Relaxed structures: Cmcm ScGe2(010) on Fm-3m LaS(100)

5 cells of ScGe2(010) on 4 of LaS(100), with [201] along [011]; the film is strained by −1.8% and −4.1% in the plane and +3.0% along its normal. The learned potential PET-MAD placed the film on the substrate, for up to three pairs of terminations. DFT then relaxed up to 6 Å on each side of the interface, with the rest of the substrate held and the rest of the film rigid, and the same atoms of each slab alone.

The interface (40 Ge, 16 La, 16 S and 20 Sc atoms), relaxed in r2SCAN+rVV10:
92
Lattice="8.2953 0 0 0 8.2953 0 0 0 38.4" pbc="T T F"
S 4.146 0.006 6.692
S 8.294 0.006 6.692
S 4.146 4.153 6.692
S 8.294 4.153 6.692
La 2.072 2.08 6.939
La 6.219 2.08 6.939
La 2.072 6.227 6.939
La 6.219 6.227 6.939
La 0 0.004 9.737
La 4.148 0.004 9.737
S 2.072 2.078 9.746
S 6.22 2.078 9.746
La 0 4.152 9.737
La 4.148 4.152 9.737
S 2.072 6.226 9.746
S 6.22 6.226 9.746
La 2.073 2.077 12.624
La 6.226 2.078 12.625
La 2.072 6.222 12.624
La 6.226 6.223 12.624
S 0.002 0.003 12.781
S 4.149 0.002 12.795
S 0.002 4.15 12.806
S 4.15 4.15 12.777
S 2.078 2.046 15.448
S 6.209 2.068 15.447
S 2.093 6.223 15.446
S 6.228 6.252 15.448
La 4.151 8.293 16.026
La 0.007 0.001 16.092
La 0.004 4.147 16.141
La 4.155 4.148 16.088
Ge 2.434 3.394 18.642
Ge 5.896 4.905 18.637
Ge 7.524 1.709 18.669
Ge 0.807 6.595 18.674
Ge 4.916 2.476 18.826
Ge 3.415 5.827 18.817
Ge 1.686 0.807 18.875
Ge 6.645 7.495 18.876
Ge 4.165 0.004 19.103
Ge 0.019 4.15 19.238
Sc 0.018 0.003 21.067
Sc 3.303 1.673 21.129
Sc 6.621 3.267 21.132
Sc 1.712 5.034 21.131
Sc 5.028 6.627 21.126
Ge 0.837 2.503 21.939
Ge 4.166 4.15 21.913
Ge 7.495 5.798 21.938
Ge 2.522 7.487 21.95
Ge 5.81 0.813 21.95
Ge 1.677 0.833 23.586
Ge 4.995 2.492 23.586
Ge 0.018 4.151 23.586
Ge 3.336 5.81 23.586
Ge 6.654 7.469 23.586
Sc 4.166 0.002 24.369
Sc 7.484 1.661 24.369
Sc 2.507 3.32 24.369
Sc 5.825 4.979 24.369
Sc 0.848 6.639 24.369
Ge 5.828 0.828 26.577
Ge 3.334 1.656 26.625
Ge 0.851 2.487 26.577
Ge 6.652 3.315 26.625
Ge 4.169 4.146 26.577
Ge 1.675 4.974 26.625
Ge 7.487 5.805 26.577
Ge 4.993 6.633 26.625
Ge 2.51 7.464 26.577
Ge 0.016 8.292 26.625
Sc 1.674 0.83 28.807
Sc 4.992 2.489 28.807
Sc 0.015 4.148 28.807
Sc 3.333 5.807 28.807
Sc 6.651 7.466 28.807
Ge 4.162 0.001 29.597
Ge 7.48 1.66 29.597
Ge 2.503 3.319 29.597
Ge 5.821 4.979 29.597
Ge 0.844 6.638 29.597
Ge 0.016 0.003 31.388
Ge 3.334 1.662 31.388
Ge 6.652 3.321 31.388
Ge 1.675 4.98 31.388
Ge 4.993 6.639 31.388
Sc 5.822 0.833 31.728
Sc 0.845 2.492 31.728
Sc 4.163 4.151 31.728
Sc 7.481 5.81 31.728
Sc 2.504 7.469 31.728

The strained slab of Cmcm ScGe2(010) alone (40 Ge and 20 Sc atoms), relaxed in r2SCAN+rVV10:
60
Lattice="8.2953 0 0 0 8.2953 0 0 0 25.92" pbc="T T F"
Ge 7.486 1.661 6.547
Ge 2.509 3.32 6.55
Ge 5.827 4.98 6.549
Ge 0.85 6.638 6.549
Ge 4.168 0.002 6.551
Ge 1.679 0.831 6.556
Ge 4.997 2.49 6.556
Ge 0.021 4.15 6.553
Ge 3.339 5.809 6.556
Ge 6.657 7.468 6.557
Sc 0.021 0.002 8.819
Sc 3.339 1.661 8.819
Sc 6.657 3.32 8.818
Sc 1.68 4.979 8.819
Sc 4.998 6.638 8.82
Ge 5.828 0.831 9.572
Ge 0.85 2.49 9.571
Ge 4.169 4.149 9.571
Ge 7.487 5.808 9.571
Ge 2.509 7.467 9.572
Ge 1.679 0.832 11.249
Ge 4.997 2.491 11.249
Ge 0.02 4.15 11.249
Ge 3.338 5.809 11.249
Ge 6.656 7.468 11.249
Sc 4.168 0.001 12.033
Sc 7.486 1.66 12.033
Sc 2.509 3.319 12.033
Sc 5.827 4.978 12.033
Sc 0.85 6.637 12.033
Ge 5.83 0.827 14.24
Ge 0.853 2.486 14.24
Ge 4.171 4.145 14.24
Ge 7.489 5.804 14.24
Ge 2.512 7.463 14.24
Ge 3.336 1.655 14.289
Ge 6.654 3.314 14.289
Ge 1.677 4.973 14.289
Ge 4.995 6.632 14.289
Ge 0.018 8.291 14.289
Sc 1.676 0.829 16.471
Sc 4.994 2.488 16.471
Sc 0.017 4.147 16.471
Sc 3.335 5.806 16.471
Sc 6.653 7.465 16.471
Ge 4.164 0 17.26
Ge 7.482 1.659 17.26
Ge 2.505 3.318 17.26
Ge 5.823 4.977 17.26
Ge 0.846 6.636 17.26
Ge 0.018 0.002 19.052
Ge 3.336 1.661 19.052
Ge 6.654 3.32 19.052
Ge 1.677 4.979 19.052
Ge 4.995 6.638 19.052
Sc 5.824 0.832 19.392
Sc 0.847 2.491 19.392
Sc 4.165 4.15 19.392
Sc 7.483 5.809 19.392
Sc 2.506 7.468 19.392

The interface (40 Ge, 16 La, 16 S and 20 Sc atoms), relaxed in r2SCAN+rVV10:
92
Lattice="8.2953 0 0 0 8.2953 0 0 0 38.4" pbc="T T F"
S 4.146 0.006 6.901
S 8.294 0.006 6.901
S 4.146 4.153 6.901
S 8.294 4.153 6.901
La 2.072 2.08 7.148
La 6.219 2.08 7.148
La 2.072 6.227 7.148
La 6.219 6.227 7.148
La 0 0.004 9.945
La 4.148 0.004 9.945
La 0 4.152 9.945
La 4.148 4.152 9.945
S 2.072 2.078 9.954
S 6.22 2.078 9.954
S 2.072 6.226 9.954
S 6.22 6.226 9.954
S 4.148 4.147 12.85
S 0.001 0 12.892
S 4.148 0 12.864
La 2.09 2.068 12.866
La 6.223 2.087 12.86
S 0.001 4.147 12.851
La 2.074 6.207 12.86
La 6.207 6.226 12.865
La 0 4.145 15.696
La 0.003 8.292 15.734
La 4.149 8.29 15.727
S 2.133 2.046 15.815
S 6.267 2.134 15.823
La 4.15 4.141 15.763
S 2.033 6.149 15.824
S 6.165 6.24 15.814
Sc 3.139 1.764 18.384
Sc 6.579 3.13 18.446
Sc 1.727 5.131 18.449
Sc 5.168 6.5 18.381
Ge 4.154 4.132 18.938
Ge 5.692 0.706 19.013
Ge 2.616 7.556 19.013
Sc 0.006 8.277 18.98
Ge 0.771 2.571 19.102
Ge 7.533 5.688 19.102
Ge 4.93 2.446 20.688
Ge 3.378 5.815 20.688
Ge 1.717 0.853 20.907
Ge 0.005 4.13 20.889
Ge 6.59 7.407 20.907
Sc 7.441 1.662 21.601
Sc 2.503 3.35 21.58
Sc 5.804 4.911 21.579
Sc 0.866 6.598 21.601
Sc 4.154 8.278 21.596
Ge 5.815 0.811 23.792
Ge 3.321 1.639 23.84
Ge 0.838 2.47 23.792
Ge 6.64 3.299 23.84
Ge 4.156 4.129 23.792
Ge 1.662 4.958 23.84
Ge 7.474 5.788 23.792
Ge 4.98 6.617 23.84
Ge 2.497 7.447 23.792
Ge 0.003 8.276 23.84
Sc 1.663 0.815 26.047
Sc 4.982 2.474 26.047
Sc 0.004 4.133 26.047
Sc 3.322 5.792 26.047
Sc 6.641 7.451 26.047
Ge 7.469 1.645 26.83
Ge 2.492 3.304 26.83
Ge 5.81 4.963 26.83
Ge 0.833 6.622 26.83
Ge 4.151 8.281 26.83
Ge 3.324 1.648 28.504
Ge 6.643 3.307 28.504
Ge 1.665 4.966 28.504
Ge 4.983 6.625 28.504
Ge 0.006 8.284 28.504
Sc 5.812 0.817 29.238
Sc 0.835 2.476 29.238
Sc 4.153 4.135 29.238
Sc 7.471 5.794 29.238
Sc 2.494 7.453 29.238
Ge 7.47 1.647 31.542
Ge 2.493 3.306 31.542
Ge 5.811 4.965 31.542
Ge 0.834 6.625 31.542
Ge 4.152 8.284 31.542
Ge 1.664 0.821 31.555
Ge 4.982 2.48 31.555
Ge 0.005 4.139 31.555
Ge 3.323 5.798 31.555
Ge 6.641 7.457 31.555

The strained slab of Cmcm ScGe2(010) alone (40 Ge and 20 Sc atoms), relaxed in r2SCAN+rVV10:
60
Lattice="8.2953 0 0 0 8.2953 0 0 0 25.92" pbc="T T F"
Sc 3.328 1.632 6.513
Sc 6.646 3.291 6.512
Sc 1.669 4.95 6.513
Sc 4.987 6.609 6.512
Sc 0.01 8.268 6.513
Ge 5.816 0.802 6.923
Ge 0.839 2.462 6.924
Ge 4.157 4.121 6.923
Ge 7.475 5.78 6.923
Ge 2.498 7.439 6.924
Ge 1.669 0.803 8.711
Ge 4.987 2.462 8.709
Ge 0.01 4.121 8.71
Ge 3.328 5.78 8.71
Ge 6.646 7.439 8.709
Sc 7.475 1.632 9.452
Sc 2.498 3.291 9.452
Sc 5.817 4.95 9.452
Sc 0.839 6.609 9.452
Sc 4.158 8.268 9.452
Ge 5.819 0.801 11.633
Ge 0.842 2.461 11.633
Ge 4.16 4.12 11.633
Ge 7.478 5.779 11.633
Ge 2.501 7.438 11.633
Ge 3.325 1.63 11.681
Ge 6.644 3.289 11.681
Ge 1.666 4.948 11.681
Ge 4.984 6.607 11.681
Ge 0.007 8.266 11.681
Sc 1.667 0.805 13.888
Sc 4.986 2.464 13.888
Sc 0.008 4.123 13.888
Sc 3.326 5.782 13.888
Sc 6.645 7.441 13.888
Ge 7.473 1.635 14.67
Ge 2.496 3.294 14.67
Ge 5.814 4.953 14.67
Ge 0.837 6.612 14.67
Ge 4.155 8.271 14.67
Ge 3.328 1.638 16.345
Ge 6.646 3.297 16.345
Ge 1.669 4.956 16.345
Ge 4.987 6.615 16.345
Ge 0.01 8.274 16.345
Sc 5.816 0.807 17.078
Sc 0.839 2.466 17.078
Sc 4.157 4.125 17.078
Sc 7.475 5.784 17.078
Sc 2.498 7.443 17.078
Ge 1.668 0.811 19.395
Ge 7.474 1.638 19.382
Ge 4.986 2.47 19.395
Ge 2.497 3.297 19.382
Ge 0.009 4.13 19.395
Ge 5.815 4.956 19.382
Ge 3.327 5.788 19.395
Ge 0.838 6.615 19.382
Ge 6.645 7.448 19.395
Ge 4.156 8.274 19.382
